Relaxed structures from a DFT study of an O vacancy near the interface of amorphous Al2O3 on amorphous InGaZnO4

They can include metastable forms and reference structures, such as a clean host or a free molecule. Learned potentials proposed many of the starting structures, and made any amorphous part.

A reaction's end (Al52Ga20H2In20O157Zn20, charge +2), relaxed in r2SCAN:
271
Lattice="11 0 0 0 11 0 0 0 25.6374" pbc="T T T"
O 10.383 10.071 0.092
Ga 8.463 3.766 0.169
O 7.516 9.515 0.254
In 2.675 3.994 0.518
Zn 6.818 0.254 0.643
O 5.862 7.18 0.648
O 1.106 8.169 0.798
Zn 3.751 0.509 0.871
O 9.156 5.335 0.99
Ga 5.768 5.282 1.093
In 3.792 7.603 1.081
O 5.781 3.221 1.178
In 0.133 6.213 1.165
O 3.898 5.486 1.294
In 9.126 8.927 1.388
O 9.199 2.64 1.477
O 2.974 2.16 1.585
Zn 0.126 2.797 1.58
O 3.363 9.72 1.591
O 0.457 0.743 1.667
Zn 1.497 9.796 1.932
O 5.518 0.355 2.127
O 0.994 4.411 2.154
Ga 5.858 2.102 2.586
O 9.704 7.383 2.635
O 8.782 10.499 2.717
Zn 8.522 5.649 2.842
O 6.483 5.533 2.862
Ga 10.405 0.256 3.128
O 4.466 7.724 3.104
Ga 2.902 2 3.423
Zn 8.896 2.808 3.407
O 1.222 6.726 3.423
O 0.422 9.672 3.538
In 4.397 9.882 3.516
O 7.229 1.933 3.766
O 4.638 2.652 3.887
Ga 1.41 4.843 3.922
O 2.897 0.279 4.01
Zn 5.078 4.697 4.023
Ga 10.876 7.878 4
O 9.308 4.49 4.214
Zn 3.021 7.09 4.273
In 6.186 7.37 4.346
O 10.126 1.519 4.379
O 1.707 2.966 4.367
O 6.223 9.461 4.382
O 3.256 5.168 4.518
In 7.66 10.957 4.511
Zn 1.674 10.124 5.042
O 8.013 6.937 5.145
O 3.074 8.802 5.135
O 6.218 4.155 5.531
Ga 5.692 2.377 5.565
Zn 0.087 2.791 5.613
O 0.834 4.876 5.767
O 10.805 8.02 5.775
O 9.003 10.147 5.875
In 8.323 4.974 5.961
O 6.658 0.938 6.101
O 5.111 6.779 6.089
In 2.756 3.969 6.31
O 4.086 2.242 6.547
In 8.81 8.21 6.746
Zn 0.367 6.43 6.786
O 1.029 10.661 6.782
In 3.988 8.247 6.979
Zn 2.733 0.85 7.132
O 9.706 2.533 7.098
In 9.984 0.411 7.19
O 1.443 2.498 7.153
Zn 5.654 5.351 7.388
O 9.505 6.209 7.414
O 4.217 10.336 7.382
O 1.881 7.538 7.606
O 7.448 4.449 7.791
O 7.036 8.775 7.826
In 6.38 10.81 7.83
O 3.966 4.464 7.942
Ga 0.942 9.13 7.859
O 8.355 0.373 8.539
Ga 4.329 2.699 8.525
O 10.206 8.905 8.463
O 6.003 1.904 8.644
In 8.02 2.568 8.551
In 0.225 3.07 8.779
Zn 8.554 5.528 9.036
O 3.276 1.148 9.093
O 4.236 8.263 9.102
O 10.867 0.989 9.272
O 5.926 6.048 9.289
Ga 3.869 10.151 9.296
O 1.969 9.685 9.359
Zn 2.281 7.513 9.6
O 9.449 3.835 9.656
In 6.335 8.096 9.679
O 5.637 10.42 9.95
Zn 1.576 0.486 9.988
O 1.644 3.909 10.011
Ga 10.004 7.953 10.092
O 8.334 7.088 10.217
O 4.485 3.389 10.37
Ga 4.71 5.249 10.389
O 0.482 6.931 10.383
In 9.299 0.235 10.513
Zn 5.95 1.433 10.579
O 7.878 1.798 10.695
O 3.196 6.34 10.802
Ga 2.824 2.996 11.181
O 9.743 9.37 11.292
O 2.066 1.386 11.581
In 1.19 5.335 11.629
In 9.132 3.08 11.722
O 3.426 9.329 11.776
Zn 7.509 6.385 11.995
Ga 4.233 7.479 11.982
O 5.937 8.417 11.979
O 5.419 5.889 12.053
O 5.142 1.227 12.283
O 10.968 3.651 12.309
Zn 5.08 10.307 12.271
O 10.051 1.015 12.423
O 8.104 4.673 12.488
O 2.788 4.165 12.576
Ga 0.845 1.253 12.92
Ga 9.806 8.949 13.106
O 8.315 7.783 13.268
Ga 2.298 9.123 13.255
Zn 4.323 4.843 13.444
O 0.547 8.287 13.392
O 3.233 7.361 13.494
O 0.544 5.622 13.645
Ga 5.94 2.011 13.695
O 7.808 2.202 13.763
Ga 6.692 8.451 13.812
O 1.495 10.758 13.796
O 5.858 3.813 14.04
Al 0.019 4.003 14.111
Al 7.705 4.094 14.104
O 6.267 10.209 14.052
O 0.675 2.332 14.368
Al 0.638 7.009 14.634
O 9.509 10.015 14.578
In 9.315 1.131 14.81
O 9.381 3.836 14.888
O 7.419 5.607 15.078
O 3.085 9.262 15.067
O 5.705 7.623 15.241
O 4.095 5.702 15.33
Al 3.616 7.53 15.305
O 5.319 1.456 15.386
Al 1.89 10.466 15.536
O 10.198 7.284 15.597
O 1.955 6.791 15.741
Al 6.184 10.937 15.662
O 3.024 3.385 15.764
Al 5.782 5.722 15.856
O 0.65 4.259 15.989
Al 2.424 5.048 16.049
Al 8.648 6.515 16.022
Al 1.347 2.511 16.069
Al 9.807 9.018 16.066
O 7.818 0.342 16.232
O 2.186 0.989 16.273
O 8.158 8.266 16.331
O 0.462 9.69 16.327
Al 4.567 2.78 16.378
O 10.473 1.91 16.57
Al 9.754 3.615 16.711
O 5.697 4.128 16.802
O 5.531 9.768 16.798
Al 6.498 8.229 16.94
O 8.918 5.204 17.213
O 8.03 2.863 17.265
O 3.935 7.686 17.271
O 6.611 6.402 17.412
Al 7.248 4.392 17.639
O 2.718 10.188 17.724
Al 7.856 1.198 17.777
O 2.47 5.213 17.825
Al 4.17 9.333 17.82
O 4.233 1.935 17.885
O 1.508 2.601 18.031
Al 0.978 9.599 18.032
Al 2.586 1.055 18.102
Al 2.701 6.883 18.291
O 10.29 3.56 18.545
O 1.345 7.961 18.545
O 10.153 9.103 18.485
Al 10.839 1.815 18.6
O 6.444 0.565 18.663
Al 1.162 4.299 18.691
O 6.753 8.525 18.721
O 0.832 0.229 18.782
O 9.271 0.849 18.765
O 0.14 5.744 19.032
Al 7.215 6.817 19.162
Al 9.456 5.073 19.314
Al 10.696 7.462 19.297
Al 5.04 1.532 19.419
O 7.477 4.763 19.368
O 8.948 6.86 19.38
O 4.552 9.378 19.612
Al 9.451 10.309 19.59
Al 6.373 9.997 19.774
O 3.294 0.906 19.887
O 3.468 6.743 19.893
O 1.971 4.178 20.336
O 0.443 1.946 20.427
O 5.905 2.849 20.371
O 5.953 6.419 20.363
O 7.987 10.194 20.505
Al 0.984 0.228 20.64
Al 4.833 7.79 20.67
Al 6.123 4.659 20.771
O 2.056 9.759 20.822
O 5.532 0.379 20.907
Al 3.725 10.475 20.929
Al 2.969 5.476 21.019
O 0.095 7.536 21.031
O 10.459 10.365 20.986
O 9.716 4.791 21.1
O 6.186 8.807 21.446
Al 1.344 2.972 21.49
Al 6.49 1.738 21.683
O 4.376 4.577 21.652
Al 1.678 8.171 21.725
Al 0.093 5.837 21.909
O 3.638 8.259 21.969
O 8.174 2.259 22.144
O 1.879 6.326 22.101
Al 7.603 9.583 22.107
Al 8.774 3.972 22.338
O 7.17 4.789 22.294
O 0.992 0.481 22.464
O 2.687 2.385 22.606
O 0.564 4.038 22.621
Al 10.617 10.259 22.735
O 3.814 10.881 22.778
Al 4.123 3.364 22.921
O 9.088 9.113 22.988
O 7.068 0.1 23.052
O 5.596 2.377 23.088
O 0.796 8.913 23.285
Al 2.401 0.751 23.366
O 10.178 6.168 23.376
Al 4.284 7.909 23.542
O 5.083 6.413 23.623
Al 8.365 1.359 23.686
Al 6.628 5.72 23.703
Al 5.345 10.851 23.671
Al 9.313 7.545 23.823
O 9.906 0.558 23.929
O 9.325 3.651 24.084
O 7.606 7.168 24.087
O 5.478 9.141 24.15
Al 0.115 3.969 24.285
O 4.109 3.529 24.682
O 3.086 8.135 24.782
Al 1.557 8.984 24.876
O 1.826 10.918 24.93
Al 5.725 2.675 25.017
H 9.707 10.127 25.031
O 5.103 0.836 25.129
O 7.471 1.91 25.132
O 6.768 4.584 25.11
Al 6.619 8.219 25.133
O 0.586 2.47 25.215
O 1.073 5.092 25.265
Al 0.208 0.726 25.429
H 9.658 7.753 25.477

A reaction's end (Al52Ga20H2In20O157Zn20, charge +2), relaxed in r2SCAN:
271
Lattice="11 0 0 0 11 0 0 0 25.6374" pbc="T T T"
Ga 8.385 3.733 0.175
O 7.592 9.514 0.245
O 1.322 7.443 0.41
O 0.253 9.841 0.369
In 2.662 3.912 0.494
O 5.837 7.174 0.626
Zn 6.83 0.206 0.683
Zn 3.679 0.453 0.702
O 8.997 5.335 1.016
In 3.757 7.561 1.031
Ga 5.739 5.269 1.068
O 5.772 3.199 1.168
O 3.869 5.444 1.234
In 9.39 9.094 1.158
In 10.964 6.02 1.288
O 9.093 2.676 1.533
O 3.235 9.652 1.53
O 2.988 2.116 1.568
Zn -0.001 2.83 1.569
O 0.336 0.899 1.75
O 5.451 0.297 2.112
Zn 1.548 10.291 2.07
O 0.949 4.353 2.208
O 9.704 7.464 2.509
Ga 5.767 2.055 2.553
O 8.747 10.523 2.609
O 6.401 5.533 2.857
Zn 8.416 5.745 2.886
O 4.405 7.704 3.063
Ga 10.296 0.295 3.196
Ga 2.843 1.994 3.397
Zn 8.79 2.838 3.448
O 1.155 6.708 3.423
In 4.327 9.854 3.436
O 0.348 9.712 3.523
O 7.144 1.897 3.742
O 2.715 0.214 3.813
O 4.578 2.611 3.882
Ga 10.814 7.909 3.932
Zn 5.027 4.671 4.013
Ga 1.373 4.834 3.954
O 9.262 4.527 4.193
Zn 2.953 7.096 4.23
In 6.116 7.363 4.317
O 1.694 2.949 4.404
O 6.123 9.452 4.382
In 7.578 10.917 4.448
O 10.028 1.544 4.458
O 3.217 5.172 4.518
Zn 1.598 10.072 5.049
O 7.979 6.936 5.052
O 3.043 8.809 5.101
Ga 5.67 2.353 5.544
O 6.187 4.134 5.507
Zn 0.056 2.817 5.633
O 10.758 8.021 5.713
O 0.802 4.867 5.788
O 8.961 10.141 5.8
In 8.278 4.987 5.946
O 6.637 0.915 6.079
O 5.086 6.776 6.084
In 2.74 3.952 6.309
O 4.066 2.222 6.542
In 8.778 8.215 6.696
Zn 0.33 6.459 6.751
O 0.986 10.667 6.774
In 3.957 8.255 6.952
In 9.932 0.434 7.109
O 9.681 2.557 7.109
Zn 2.694 0.854 7.153
O 1.423 2.496 7.164
Zn 5.624 5.355 7.388
O 9.456 6.226 7.377
O 4.175 10.337 7.37
O 1.844 7.566 7.583
O 7.417 4.45 7.777
O 7.012 8.767 7.792
In 6.36 10.804 7.809
O 3.949 4.453 7.934
Ga 0.915 9.159 7.888
O 10.175 8.892 8.438
O 8.347 0.369 8.5
In 8.004 2.573 8.549
Ga 4.32 2.692 8.525
O 5.992 1.895 8.637
In 0.206 3.068 8.789
Zn 8.529 5.53 9.017
O 3.268 1.145 9.101
O 4.21 8.259 9.08
O 10.864 0.985 9.249
O 5.905 6.051 9.284
Ga 3.851 10.146 9.289
O 1.949 9.693 9.374
Zn 2.27 7.493 9.575
O 9.429 3.846 9.654
In 6.317 8.101 9.66
O 5.633 10.402 9.918
Zn 1.562 0.5 10
O 1.64 3.896 10.013
Ga 9.988 7.937 10.065
O 8.312 7.087 10.201
O 4.48 3.39 10.366
Ga 4.703 5.249 10.397
O 0.467 6.912 10.352
In 9.305 0.225 10.475
Zn 5.953 1.406 10.569
O 7.88 1.782 10.675
O 3.187 6.345 10.801
Ga 2.825 2.992 11.188
O 9.747 9.361 11.258
O 2.081 1.377 11.596
In 1.181 5.326 11.617
In 9.13 3.061 11.722
O 3.423 9.341 11.782
Zn 7.509 6.382 11.988
Ga 4.228 7.485 11.98
O 5.929 8.426 11.975
O 5.417 5.894 12.052
O 5.154 1.225 12.278
O 10.97 3.635 12.306
Zn 5.069 10.308 12.299
O 10.066 1.004 12.385
O 8.117 4.673 12.48
O 2.791 4.17 12.576
Ga 0.846 1.238 12.923
Ga 9.813 8.952 13.069
O 8.317 7.794 13.246
Ga 2.301 9.133 13.268
Zn 4.329 4.842 13.45
O 0.552 8.288 13.373
O 3.24 7.37 13.498
O 0.535 5.615 13.628
Ga 5.955 2.011 13.69
O 7.825 2.201 13.74
Ga 6.695 8.455 13.803
O 1.496 10.757 13.826
O 5.872 3.814 14.031
Al 0.025 3.995 14.106
Al 7.718 4.099 14.098
O 6.273 10.213 14.057
O 0.662 2.314 14.376
O 9.523 10.034 14.53
Al 0.646 7.004 14.61
In 9.337 1.155 14.815
O 9.388 3.817 14.89
O 7.436 5.615 15.066
O 3.081 9.259 15.084
O 5.723 7.628 15.242
O 4.111 5.705 15.332
Al 3.62 7.528 15.311
O 5.343 1.464 15.387
O 10.2 7.291 15.559
Al 1.893 10.463 15.576
O 1.957 6.783 15.724
Al 6.205 10.944 15.669
O 3.039 3.386 15.766
Al 5.802 5.731 15.854
O 0.663 4.257 15.979
Al 2.434 5.049 16.05
Al 8.659 6.524 16.022
Al 9.813 9.028 15.992
Al 1.358 2.511 16.079
O 7.848 0.345 16.228
O 2.2 0.996 16.291
O 8.181 8.286 16.327
Al 4.587 2.787 16.383
O 0.438 9.704 16.361
O 10.496 1.915 16.591
Al 9.775 3.621 16.72
O 5.724 4.137 16.798
O 5.54 9.771 16.797
Al 6.518 8.239 16.939
O 8.942 5.211 17.201
O 8.055 2.863 17.268
O 3.943 7.684 17.27
O 6.649 6.41 17.403
Al 7.278 4.396 17.636
O 2.713 10.187 17.721
Al 7.89 1.196 17.781
O 2.477 5.221 17.824
Al 4.171 9.336 17.812
O 4.263 1.95 17.894
O 1.529 2.611 18.049
Al 2.611 1.063 18.125
Al 0.969 9.604 18.073
Al 2.719 6.884 18.306
O 6.471 0.56 18.646
Al 10.864 1.823 18.619
O 10.313 3.572 18.557
O 1.37 7.963 18.563
O 10.2 9.113 18.6
Al 1.18 4.312 18.706
O 6.773 8.525 18.716
O 0.852 0.237 18.83
O 9.295 0.86 18.79
O 0.16 5.753 19.066
Al 7.244 6.823 19.163
Al 9.48 5.076 19.35
Al 10.723 7.472 19.345
Al 5.085 1.53 19.426
O 7.512 4.762 19.365
O 8.972 6.86 19.408
O 4.565 9.374 19.601
Al 9.48 10.334 19.648
Al 6.391 9.997 19.765
O 3.35 0.902 19.881
O 3.495 6.738 19.9
O 1.989 4.209 20.349
O 5.979 2.83 20.387
O 5.979 6.409 20.354
O 0.458 1.964 20.45
O 7.994 10.195 20.507
Al 0.962 0.245 20.708
Al 4.859 7.785 20.66
Al 6.163 4.649 20.767
O 5.584 0.368 20.902
O 2.054 9.798 20.869
Al 3.748 10.467 20.926
Al 3.003 5.489 21.045
O 9.738 4.789 21.135
O 0.136 7.539 21.077
O 10.438 10.412 21.082
O 6.207 8.789 21.433
Al 1.367 2.997 21.487
O 4.419 4.572 21.639
Al 6.572 1.703 21.699
Al 1.706 8.197 21.781
Al 0.131 5.837 21.944
O 3.665 8.291 21.95
O 1.923 6.333 22.149
Al 7.618 9.567 22.101
O 8.259 2.218 22.209
O 7.192 4.775 22.302
Al 8.796 3.955 22.371
O 0.969 0.52 22.547
O 2.732 2.394 22.531
O 0.587 4.031 22.644
Al 10.624 10.236 22.837
O 3.868 10.896 22.755
Al 4.171 3.341 22.887
O 7.124 0.1 23.043
O 9.095 9.081 22.962
O 5.635 2.348 23.079
Al 2.461 0.793 23.325
O 0.85 8.948 23.339
O 10.224 6.175 23.408
Al 4.339 7.982 23.525
O 5.081 6.449 23.591
Al 6.616 5.723 23.694
Al 5.398 10.863 23.654
Al 8.433 1.288 23.762
Al 9.323 7.54 23.805
O 9.33 3.663 24.122
O 7.636 7.13 24.124
O 5.585 9.155 24.119
O 9.928 0.4 24.189
Al 0.115 3.908 24.295
O 4.102 3.471 24.651
O 3.167 8.333 24.758
O 2.06 0.136 24.946
Al 5.736 2.65 25.004
Al 1.553 9.046 24.974
O 5.169 0.813 25.131
O 7.493 1.91 25.144
O 6.712 4.561 25.084
O 0.568 2.447 25.247
Al 6.67 8.217 25.159
O 1.046 5.01 25.302
H 1.518 6.734 25.386
H 9.753 7.842 25.407
Al 0.327 0.67 25.468

A reaction's end (Al52Ga20H2In20O157Zn20, charge +2), relaxed in r2SCAN:
271
Lattice="11 0 0 0 11 0 0 0 25.6374" pbc="T T T"
Ga 8.314 3.642 0.091
O 7.582 9.484 0.217
O 0.244 9.874 0.152
H 8.692 6.124 0.357
In 2.62 3.926 0.479
O 5.793 7.164 0.629
Zn 6.737 0.119 0.701
Zn 3.57 0.524 0.711
O 9.038 5.419 0.926
O 1.392 7.766 0.928
O 5.796 3.198 1.142
Ga 5.706 5.261 1.083
In 3.682 7.552 1.054
In 9.406 9.149 1.113
O 3.849 5.423 1.272
In 0.198 6.126 1.371
Zn 10.992 2.837 1.545
O 9.072 2.854 1.544
O 0.321 0.901 1.642
O 3.007 2.189 1.623
O 3.32 9.74 1.557
Zn 1.448 9.719 1.81
O 5.522 0.33 2.179
O 0.921 4.352 2.254
O 9.711 7.489 2.488
Ga 5.816 2.095 2.563
O 8.821 10.526 2.596
O 6.434 5.542 2.845
Zn 8.43 5.891 3.037
Ga 10.404 0.308 3.123
O 4.382 7.714 3.075
Ga 2.892 2.009 3.438
Zn 8.837 2.873 3.47
O 1.109 6.674 3.515
O 0.429 9.701 3.471
In 4.344 9.893 3.45
O 7.198 1.937 3.751
O 4.632 2.674 3.886
Ga 10.801 7.94 3.95
Zn 5.033 4.705 4.024
Ga 1.354 4.805 4.011
O 2.906 0.305 4.066
O 9.306 4.571 4.195
Zn 2.937 7.092 4.244
In 6.093 7.386 4.319
O 10.088 1.546 4.393
O 1.72 2.95 4.441
O 6.161 9.463 4.364
In 7.613 10.944 4.417
O 3.214 5.18 4.553
O 7.991 6.928 4.98
Zn 1.657 10.132 5.013
O 3.03 8.788 5.121
Ga 5.697 2.378 5.541
O 6.216 4.167 5.513
Zn 0.102 2.742 5.65
O 10.738 8.033 5.727
O 8.962 10.149 5.792
O 0.804 4.843 5.852
In 8.289 4.981 5.951
O 6.66 0.93 6.064
O 5.116 6.783 6.098
In 2.752 3.965 6.349
O 4.105 2.254 6.558
In 8.768 8.225 6.684
Zn 0.317 6.458 6.753
O 0.993 10.66 6.753
In 3.951 8.245 6.952
In 9.947 0.395 7.138
Zn 2.744 0.844 7.11
O 9.702 2.522 7.1
O 1.458 2.468 7.183
Zn 5.644 5.351 7.388
O 9.428 6.242 7.367
O 4.196 10.334 7.356
O 1.839 7.547 7.582
O 7.432 4.431 7.781
O 7.012 8.765 7.772
In 6.368 10.805 7.783
Ga 0.923 9.15 7.855
O 3.97 4.466 7.971
O 10.182 8.903 8.428
O 8.349 0.354 8.511
In 8.02 2.555 8.543
Ga 4.339 2.687 8.531
O 6.008 1.884 8.64
In 0.218 3.055 8.784
Zn 8.521 5.529 9.02
O 3.289 1.129 9.095
O 4.214 8.256 9.074
O 10.866 0.977 9.262
O 5.925 6.053 9.281
O 1.957 9.684 9.348
Ga 3.863 10.147 9.274
O 9.44 3.842 9.641
Zn 2.262 7.507 9.575
In 6.321 8.109 9.648
O 5.649 10.388 9.906
Zn 1.578 0.49 9.98
O 1.646 3.895 10.006
Ga 9.99 7.945 10.053
O 8.316 7.095 10.193
O 0.463 6.915 10.35
O 4.488 3.385 10.371
Ga 4.696 5.248 10.367
In 9.308 0.226 10.49
Zn 5.965 1.386 10.565
O 7.888 1.782 10.676
O 3.183 6.344 10.787
Ga 2.829 2.988 11.181
O 9.75 9.36 11.257
O 2.075 1.376 11.582
In 1.185 5.327 11.608
In 9.13 3.073 11.709
O 3.417 9.337 11.772
O 5.41 5.891 12.033
Zn 7.494 6.382 11.971
Ga 4.224 7.481 11.968
O 5.924 8.422 11.971
O 5.152 1.218 12.269
O 10.966 3.644 12.295
Zn 5.063 10.302 12.293
O 10.059 1.01 12.408
O 8.108 4.676 12.469
O 2.787 4.166 12.569
Ga 0.849 1.241 12.918
Ga 9.808 8.938 13.064
O 8.311 7.783 13.238
Ga 2.296 9.13 13.258
Zn 4.327 4.844 13.43
O 0.549 8.283 13.37
O 3.235 7.368 13.487
O 0.549 5.612 13.627
Ga 5.945 2.012 13.68
O 7.814 2.203 13.737
Ga 6.691 8.451 13.793
O 1.489 10.755 13.817
O 5.864 3.815 14.022
O 6.269 10.21 14.048
Al 0.024 3.996 14.095
Al 7.712 4.097 14.086
O 0.683 2.329 14.361
O 9.513 10.022 14.522
Al 0.644 7.002 14.609
In 9.327 1.143 14.791
O 9.387 3.824 14.874
O 7.428 5.609 15.059
O 3.073 9.257 15.075
O 5.714 7.625 15.23
O 4.102 5.702 15.319
Al 3.616 7.527 15.299
O 5.333 1.462 15.377
O 10.195 7.285 15.556
Al 1.882 10.459 15.565
O 1.954 6.785 15.724
Al 6.197 10.943 15.657
O 3.029 3.383 15.76
Al 5.792 5.724 15.841
O 0.653 4.256 15.986
Al 2.429 5.047 16.038
Al 8.652 6.517 16.012
Al 9.803 9.023 15.987
Al 1.349 2.507 16.069
O 7.842 0.338 16.215
O 2.189 0.99 16.284
O 8.172 8.277 16.318
Al 4.576 2.782 16.374
O 0.429 9.703 16.353
O 10.485 1.908 16.566
Al 9.767 3.613 16.703
O 5.711 4.132 16.789
O 5.53 9.772 16.784
Al 6.505 8.237 16.922
O 8.045 2.859 17.248
O 8.929 5.204 17.194
O 3.94 7.686 17.255
O 6.633 6.408 17.392
Al 7.266 4.388 17.622
O 2.702 10.183 17.717
Al 7.885 1.193 17.764
O 2.475 5.218 17.813
Al 4.163 9.336 17.802
O 4.246 1.946 17.884
O 1.514 2.604 18.043
Al 2.597 1.057 18.117
Al 0.96 9.603 18.065
Al 2.71 6.887 18.281
O 10.297 3.561 18.546
O 1.355 7.957 18.543
O 6.459 0.566 18.627
Al 10.854 1.82 18.619
O 10.187 9.113 18.587
Al 1.162 4.314 18.674
O 6.764 8.529 18.7
O 0.838 0.236 18.828
O 9.285 0.86 18.781
O 0.135 5.75 19.021
Al 7.227 6.826 19.142
Al 9.461 5.071 19.322
Al 10.702 7.465 19.311
Al 5.068 1.528 19.412
O 7.495 4.753 19.352
O 8.953 6.856 19.388
O 4.561 9.375 19.591
Al 9.477 10.337 19.642
Al 6.382 10.006 19.739
O 3.335 0.891 19.872
O 3.487 6.749 19.878
O 1.958 4.225 20.324
O 5.969 6.414 20.336
O 5.945 2.838 20.375
O 0.446 1.958 20.464
O 7.983 10.199 20.487
Al 0.962 0.238 20.707
Al 6.143 4.656 20.745
Al 4.852 7.789 20.654
O 2.041 9.775 20.838
O 5.577 0.37 20.881
Al 3.734 10.457 20.92
Al 2.991 5.492 21.008
O 0.111 7.519 21.042
O 9.725 4.783 21.115
O 10.429 10.413 21.081
O 6.197 8.787 21.435
Al 1.344 3.025 21.478
O 4.405 4.592 21.623
Al 6.526 1.714 21.687
Al 1.69 8.179 21.733
Al 0.127 5.83 21.909
O 3.653 8.292 21.94
O 1.917 6.338 22.109
Al 7.6 9.581 22.077
O 8.22 2.206 22.191
Al 8.769 3.938 22.335
O 7.176 4.777 22.278
O 1.006 0.463 22.547
O 2.726 2.426 22.481
O 0.587 4.069 22.644
O 3.863 10.905 22.739
Al 10.628 10.243 22.839
Al 4.152 3.37 22.879
O 9.066 9.091 22.949
O 7.083 0.074 23.052
O 5.605 2.357 23.077
Al 2.482 0.849 23.309
O 0.782 8.854 23.3
O 10.251 6.183 23.401
Al 4.275 7.944 23.528
O 5.112 6.461 23.568
Al 8.398 1.249 23.724
Al 6.627 5.715 23.681
Al 5.361 10.834 23.675
Al 9.336 7.554 23.75
O 9.924 0.443 24.127
O 9.288 3.759 24.084
O 7.675 7.098 24.192
O 5.498 9.131 24.158
Al 0.067 4.074 24.297
O 4.083 3.481 24.647
O 3.044 8.181 24.728
O 2.127 0.483 24.969
Al 5.691 2.612 25
Al 1.362 8.633 24.955
O 7.487 1.925 25.1
O 6.724 4.6 25.095
O 5.166 0.795 25.154
O 0.48 2.58 25.233
Al 6.619 8.195 25.154
O 1.039 5.128 25.334
Al 0.381 0.759 25.408
H 9.821 7.83 25.378
